Relaxed surfaces of FeCo2Ge2 (Pmma)

Miller indices refer to the conventional cell with roughly a = 5.0 Å, b = 3.8 Å, c = 6.8 Å. A slab's termination, or an adsorbate's site, needn't be the most stable one. Unless it was free, the lattice is the bulk crystal's, which may come from another functional.

A (001) slab with H2O added as an adsorbate (16 Co, 8 Fe, 16 Ge, 2 H and 1 O atoms, net moment 27.2 μB), relaxed in RPBE with the first 20 atoms held:
43
Lattice="3.8441 5.0369 0 -3.8441 5.0369 0 0 0 26.5085" pbc="T T F"
Ge -1.922 3.778 5.779
Ge 1.922 3.778 5.779
Co -1.922 6.296 6.031
Co 1.922 6.296 6.031
Fe 0 0.008 7.052
Fe 0 2.51 7.052
Fe 0 5.045 7.052
Fe 0 7.547 7.052
Co -1.922 3.778 8.288
Co 1.922 3.778 8.288
Ge -1.922 6.296 8.445
Ge 1.922 6.296 8.445
Ge 0 3.778 9.722
Ge 0 8.815 9.722
Co -1.922 2.518 10.545
Co 1.922 2.518 10.545
Co -1.922 5.037 10.545
Co 1.922 5.037 10.545
Ge 0 1.259 11.367
Ge 0 6.296 11.367
Ge -1.922 3.777 12.637
Ge 1.923 3.777 12.634
Co -1.922 6.297 12.808
Co 1.922 6.293 12.808
Fe 0 2.52 13.971
Fe 0 5.03 13.972
Fe 0.001 7.558 13.972
Fe 0.001 10.067 13.972
Co -1.921 3.773 15.106
Co 1.922 3.774 15.1
Ge -1.922 6.289 15.255
Ge 1.923 6.297 15.256
Ge -0.002 3.774 16.659
Ge 0.003 8.811 16.657
Co -1.923 5.062 17.328
Co 1.923 5.061 17.311
Co -1.92 7.525 17.31
Co 1.922 7.524 17.33
Ge 0.001 1.257 17.946
Ge 0.001 6.292 17.948
H -1.301 3.864 20.245
O -0.826 4.013 21.082
H -1.536 4.16 21.727

A (001) slab (16 Co, 8 Fe and 16 Ge atoms, net moment 27.2 μB), relaxed in RPBE with the first 20 atoms held:
40
Lattice="3.8441 5.0369 0 -3.8441 5.0369 0 0 0 26.5085" pbc="T T F"
Ge -1.922 3.778 5.779
Ge 1.922 3.778 5.779
Co -1.922 6.296 6.031
Co 1.922 6.296 6.031
Fe 0 0.008 7.052
Fe 0 2.51 7.052
Fe 0 5.045 7.052
Fe 0 7.547 7.052
Co -1.922 3.778 8.288
Co 1.922 3.778 8.288
Ge -1.922 6.296 8.445
Ge 1.922 6.296 8.445
Ge 0 3.778 9.722
Ge 0 8.815 9.722
Co -1.922 2.518 10.545
Co 1.922 2.518 10.545
Co -1.922 5.037 10.545
Co 1.922 5.037 10.545
Ge 0 1.259 11.367
Ge 0 6.296 11.367
Ge -1.922 3.777 12.637
Ge 1.923 3.777 12.634
Co -1.922 6.297 12.808
Co 1.922 6.293 12.808
Fe 0 2.52 13.971
Fe 0 5.03 13.972
Fe 0.001 7.558 13.972
Fe 0.001 10.067 13.972
Co -1.921 3.773 15.106
Co 1.922 3.774 15.1
Ge -1.922 6.289 15.255
Ge 1.923 6.297 15.256
Ge -0.002 3.774 16.659
Ge 0.003 8.811 16.657
Co -1.923 5.062 17.328
Co 1.923 5.061 17.311
Co -1.92 7.525 17.31
Co 1.922 7.524 17.33
Ge 0.001 1.257 17.946
Ge 0.001 6.292 17.948

A (001) slab with NH3 added as an adsorbate (16 Co, 8 Fe, 16 Ge, 3 H and 1 N atoms, net moment 27.3 μB), relaxed in RPBE with the first 20 atoms held:
44
Lattice="3.8441 5.0369 0 -3.8441 5.0369 0 0 0 26.5085" pbc="T T F"
Ge 0 1.259 6.063
Ge 0 6.296 6.063
Co -1.922 5.067 6.693
Co 1.922 5.067 6.693
Co -1.922 7.526 6.693
Co 1.922 7.526 6.693
Ge 0 3.778 7.371
Ge 0 8.815 7.371
Ge -1.922 6.296 8.755
Ge 1.922 6.296 8.755
Co -1.922 3.778 8.909
Co 1.922 3.778 8.909
Fe 0 0 10.053
Fe 0 2.518 10.053
Fe 0 5.037 10.053
Fe 0 7.555 10.053
Co -1.922 6.296 11.196
Co 1.922 6.296 11.196
Ge -1.922 3.778 11.367
Ge 1.922 3.778 11.367
Ge 0.005 1.259 12.654
Ge -0.004 6.296 12.653
Co -1.922 2.518 13.44
Co 1.922 5.038 13.44
Co -1.921 5.039 13.471
Co -1.921 7.553 13.471
Ge 0 3.778 14.299
Ge 0 8.815 14.299
Ge 1.921 6.296 15.535
Ge -1.919 6.296 15.597
Co -1.922 3.747 15.712
Co 1.922 3.809 15.711
Fe 0.058 2.506 16.958
Fe -3.787 5.051 16.959
Fe -0.055 5.053 16.965
Fe -0.055 7.541 16.965
Co 1.923 6.298 17.902
Ge -1.916 3.692 18.181
Ge 1.928 3.866 18.181
Co -1.93 6.298 18.187
N -2.1 6.301 20.308
H 0.745 1.305 20.521
H -1.718 5.453 20.735
H -1.65 7.113 20.736

A (001) slab with NH3 added as an adsorbate (16 Co, 8 Fe, 16 Ge, 3 H and 1 N atoms, net moment 27 μB), relaxed in RPBE with the first 20 atoms held:
44
Lattice="3.8441 5.0369 0 -3.8441 5.0369 0 0 0 26.5085" pbc="T T F"
Ge -1.922 3.778 5.779
Ge 1.922 3.778 5.779
Co -1.922 6.296 6.031
Co 1.922 6.296 6.031
Fe 0 0.008 7.052
Fe 0 2.51 7.052
Fe 0 5.045 7.052
Fe 0 7.547 7.052
Co -1.922 3.778 8.288
Co 1.922 3.778 8.288
Ge -1.922 6.296 8.445
Ge 1.922 6.296 8.445
Ge 0 3.778 9.722
Ge 0 8.815 9.722
Co -1.922 2.518 10.545
Co 1.922 2.518 10.545
Co -1.922 5.037 10.545
Co 1.922 5.037 10.545
Ge 0 1.259 11.367
Ge 0 6.296 11.367
Ge -1.922 3.771 12.649
Ge 1.922 3.776 12.629
Co -1.922 6.3 12.816
Co 1.922 6.298 12.799
Fe -0.002 0.002 13.959
Fe -0.01 2.534 13.971
Fe 0.002 5.039 13.959
Fe 0.01 7.571 13.971
Co 1.922 3.755 15.083
Co -1.922 3.897 15.141
Ge 1.922 6.293 15.222
Ge -1.922 6.289 15.286
Ge 0.002 3.789 16.6
Ge -0.002 8.826 16.6
Co 1.922 7.505 17.249
Co 1.922 5.049 17.296
Co -1.922 7.498 17.303
Co -1.922 4.964 17.679
Ge -0.016 1.287 17.907
Ge 0.016 6.324 17.907
N -1.922 4.313 19.709
H -2.745 3.737 19.904
H -1.099 3.737 19.904
H -1.922 5.105 20.358
